Relaxed structures from a DFT study of interstitial F in amorphous In-Zn oxide (In:Zn = 1:3)

They can include metastable forms and reference structures, such as a clean host or a free molecule. Learned potentials proposed many of the starting structures, and made any amorphous part.

A periodic cell (FIn18O81Zn54, charge -1), relaxed in r2SCAN:
154
Lattice="12.4634 0 0 0 12.4634 0 0 0 12.4634" pbc="T T T"
Zn 7.525 10.912 -0.001
O 10.487 3.396 0.064
O 10.516 6.949 0.157
O 3.315 3.667 0.312
Zn 7.646 7.754 0.405
Zn 4.349 2.038 0.802
Zn 7.165 4.737 0.813
Zn 11.098 5.031 0.846
Zn 4.012 5.431 0.808
In 10.561 9.081 0.944
O 6.16 11.838 0.98
O 0.684 2.008 1.106
Zn 2.856 8.168 1.226
O 4.828 8.782 1.188
Zn 10.021 12.093 1.187
Zn 9.034 2.763 1.266
Zn 1.599 3.909 1.271
Zn 0.745 10.466 1.348
O 0.114 8.458 1.393
O 8.92 10.375 1.379
In 4.305 10.969 1.391
O 3.29 0.495 1.578
O 2.573 6.356 1.737
O 5.786 2.572 1.872
O 5.676 5.599 1.865
Zn 6.722 0.912 1.966
O 8.771 0.992 1.964
O 2.466 9.954 1.971
O 11.515 11.069 2.039
O 8.642 4.476 2.072
O 7.79 7.561 2.266
O 11.366 5.688 2.677
In 5.699 7.609 2.789
In 9.291 6.204 2.949
O 10.184 8.283 2.928
Zn 0.351 1.693 3.001
Zn 5.464 4.041 3.057
O 1.365 3.409 3.231
In 12.178 7.762 3.414
In 8.541 9.494 3.442
Zn 3.061 0.494 3.563
O 6.476 9.521 3.647
Zn 2.934 6.384 3.658
O 4.085 11.272 3.653
O 11.054 1.128 3.865
Zn 0.201 4.793 3.863
O 6.752 0.589 3.985
In 8.863 0.749 4.077
O 3.875 4.76 4.117
O 3.866 8.135 4.072
In 11.644 11.464 4.072
O 1.155 0.27 4.171
In 2.639 9.83 4.152
O 1.136 6.488 4.307
O 0.5 9.632 4.266
Zn 5.904 11.339 4.268
O 9.347 11.209 4.528
Zn 2.737 3.301 4.708
O 6.262 3.708 4.817
O 6.113 6.891 4.831
O 8.837 5.59 4.941
O 3.748 1.573 5.034
Zn 5.737 1.839 5.117
Zn 5.521 8.785 5.338
O 11.723 4.04 5.434
O 11.32 7.28 5.351
Zn 10.908 2.27 5.472
Zn 8.019 3.899 5.498
Zn 5.177 5.29 5.468
O 8.977 2.191 5.605
O 8.726 8.737 5.703
Zn 10.579 5.509 5.775
Zn 7.769 7.025 5.805
Zn 0.756 0.576 6.07
O 6.224 10.711 6.051
Zn 0.603 6.894 6.2
O 11.901 11.492 6.169
Zn 0.438 9.855 6.295
O 2.405 9.933 6.408
O 2.086 3.301 6.513
In 8.235 10.609 6.647
O 5.742 1.687 7.059
O 11.843 1.662 7.113
Zn 0.236 3.45 7.061
O 2.196 6.463 7.073
Zn 2.99 8.175 7.138
In 10.355 8.18 7.087
O 4.865 8.556 7.15
In 3.678 1.268 7.325
O 4.796 5.175 7.383
O 12.454 8.424 7.463
O 8.736 0.007 7.635
O 7.819 3.791 7.553
O 10.364 6.135 7.597
O 1.762 0.463 7.721
Zn 8.52 1.938 7.71
O 7.454 6.782 7.702
Zn 10.726 11.993 7.652
Zn 5.319 10.419 7.773
Zn 5.477 6.894 7.947
O 9.995 10.07 7.943
In 2.688 4.663 8.014
In 5.79 3.453 8.179
Zn 2.305 11.057 8.157
Zn 8.665 5.391 8.347
O 4.112 11.735 8.494
O 7.147 10.165 8.557
O 3.749 2.849 8.71
O 0.395 4.324 8.751
Zn 0.346 1.239 8.971
Zn 11.51 5.675 9.135
Zn 7.424 8.299 9.117
F 2.861 8.123 9.22
Zn 7.482 12.001 9.242
Zn 0.639 8.541 9.278
O 11.386 12.39 9.435
O 1.194 10.347 9.561
O 8.819 2.058 9.733
O 9.238 7.947 9.675
O 5.786 7.516 9.776
O 6.226 0.671 10.046
O 9.765 5.063 9.952
O 2.712 4.917 10.14
O 0.045 6.988 10.15
In 9.665 9.896 10.051
O 5.806 3.909 10.251
Zn 4.574 12.262 10.416
Zn 9.81 0.628 10.504
Zn 0.969 4.077 10.648
O 0.76 2.052 10.736
Zn 3.847 3.282 10.69
Zn 2.878 6.722 10.697
Zn 6.892 2.2 10.845
Zn 6.007 5.772 10.77
O 8.617 11.501 10.829
Zn 9.248 3.553 10.957
Zn 12.121 11.409 10.981
Zn 9.39 6.608 11.066
Zn 2.297 10.054 11.13
O 3.781 1.347 11.398
In 5.154 8.64 11.504
O 11.17 9.741 11.48
O 4.16 10.553 11.489
O 7.185 9.149 11.707
O 4.509 6.585 11.781
O 2.118 8.186 11.815
O 7.606 6.11 11.878
O 10.884 0.344 12.098
Zn 11.777 2.047 12.174
O 7.747 3.134 12.228
In 0.265 7.125 12.202
O 1.229 11.435 12.152
In 1.961 0.915 12.323
O 0.485 4.977 12.404

A periodic cell (FIn18O81Zn54, charge -1), relaxed in HSE06:
154
Lattice="12.4634 0 0 0 12.4634 0 0 0 12.4634" pbc="T T T"
Zn 7.523 10.896 0.011
O 10.496 3.394 0.055
O 10.512 6.959 0.16
O 3.321 3.671 0.314
Zn 7.627 7.744 0.416
Zn 4.332 2.04 0.816
Zn 7.187 4.74 0.818
Zn 11.092 5.035 0.848
Zn 4.026 5.434 0.817
In 10.564 9.077 0.948
O 6.155 11.819 1.006
O 0.702 2.007 1.103
Zn 2.862 8.156 1.214
O 4.832 8.771 1.199
Zn 10.03 12.094 1.199
Zn 9.035 2.763 1.251
Zn 1.605 3.922 1.265
O 0.103 8.453 1.39
O 8.936 10.366 1.376
Zn 0.748 10.458 1.351
In 4.303 10.959 1.396
O 3.291 0.481 1.58
O 2.581 6.349 1.739
O 5.776 2.553 1.885
O 5.688 5.602 1.875
Zn 6.725 0.9 1.983
O 8.778 0.997 1.98
O 2.474 9.945 1.967
O 8.673 4.487 2.06
O 11.527 11.079 2.052
O 7.795 7.554 2.275
O 11.353 5.699 2.681
In 5.713 7.611 2.797
O 10.18 8.288 2.927
Zn 0.356 1.703 3.002
In 9.289 6.208 2.953
Zn 5.472 4.038 3.057
O 1.352 3.424 3.231
In 12.169 7.767 3.406
In 8.555 9.505 3.437
Zn 3.066 0.475 3.582
O 6.501 9.517 3.64
Zn 2.929 6.375 3.654
O 4.084 11.253 3.656
O 11.056 1.132 3.871
Zn 0.185 4.802 3.87
O 6.764 0.581 4.001
In 8.869 0.741 4.081
O 3.878 4.756 4.115
O 3.873 8.132 4.065
In 2.645 9.81 4.136
In 11.652 11.482 4.071
O 1.154 0.28 4.17
O 0.513 9.634 4.245
O 1.127 6.504 4.293
Zn 5.914 11.327 4.258
O 9.362 11.211 4.506
Zn 2.735 3.303 4.713
O 6.261 3.706 4.821
O 6.118 6.901 4.832
O 8.827 5.593 4.934
O 3.746 1.567 5.062
Zn 5.739 1.837 5.126
O 11.321 7.289 5.336
Zn 5.518 8.784 5.332
O 11.696 4.056 5.438
Zn 10.903 2.275 5.475
Zn 8.019 3.893 5.498
Zn 5.18 5.295 5.456
O 8.973 2.179 5.6
O 8.736 8.751 5.711
Zn 10.563 5.531 5.774
Zn 7.774 7.034 5.809
O 6.234 10.697 6.043
Zn 0.759 0.582 6.075
Zn 0.611 6.903 6.183
O 11.902 11.494 6.159
Zn 0.455 9.865 6.267
O 2.412 9.937 6.392
O 2.061 3.359 6.502
In 8.223 10.593 6.668
O 5.759 1.696 7.075
O 11.858 1.674 7.107
Zn 0.222 3.472 7.061
O 2.192 6.471 7.078
Zn 2.988 8.183 7.139
In 10.374 8.198 7.051
O 4.859 8.557 7.145
In 3.711 1.248 7.344
O 4.794 5.186 7.375
O 12.458 8.438 7.436
O 7.814 3.793 7.552
O 10.353 6.175 7.591
O 8.736 12.449 7.631
O 1.786 0.474 7.713
Zn 8.502 1.925 7.707
O 7.449 6.793 7.704
Zn 10.726 11.966 7.657
Zn 5.319 10.412 7.76
Zn 5.481 6.904 7.947
In 2.688 4.672 8.002
O 9.992 10.048 7.958
In 5.782 3.477 8.157
Zn 2.315 11.066 8.152
Zn 8.662 5.401 8.337
O 4.125 11.743 8.49
O 7.138 10.16 8.551
O 3.754 2.856 8.677
O 0.368 4.337 8.757
Zn 0.351 1.235 8.965
Zn 11.492 5.691 9.132
Zn 7.412 8.302 9.134
F 2.855 8.104 9.222
Zn 0.643 8.542 9.254
Zn 7.487 11.979 9.258
O 11.396 12.383 9.432
O 1.217 10.34 9.551
O 8.817 2.044 9.731
O 9.205 7.957 9.726
O 5.77 7.518 9.784
O 9.75 5.064 9.946
O 6.242 0.635 10.094
O 2.708 4.907 10.12
In 9.687 9.879 10.06
O 5.806 3.907 10.226
O 0.009 7.017 10.15
Zn 4.577 12.253 10.431
Zn 9.807 0.603 10.493
Zn 0.963 4.076 10.638
O 0.764 2.048 10.737
Zn 3.845 3.271 10.668
Zn 2.877 6.709 10.698
Zn 6.899 2.209 10.82
Zn 5.999 5.774 10.771
O 8.633 11.47 10.826
Zn 9.257 3.542 10.95
Zn 12.105 11.429 11.013
Zn 9.38 6.594 11.077
Zn 2.284 10.044 11.137
O 3.765 1.345 11.396
In 5.145 8.634 11.516
O 11.168 9.751 11.496
O 4.152 10.533 11.499
O 7.152 9.142 11.732
O 4.502 6.589 11.782
O 2.098 8.17 11.816
O 7.594 6.109 11.882
O 10.876 0.354 12.1
Zn 11.79 2.046 12.181
O 7.748 3.133 12.222
In 0.245 7.133 12.19
O 1.23 11.442 12.155
In 1.965 0.91 12.33
O 0.478 4.996 12.4
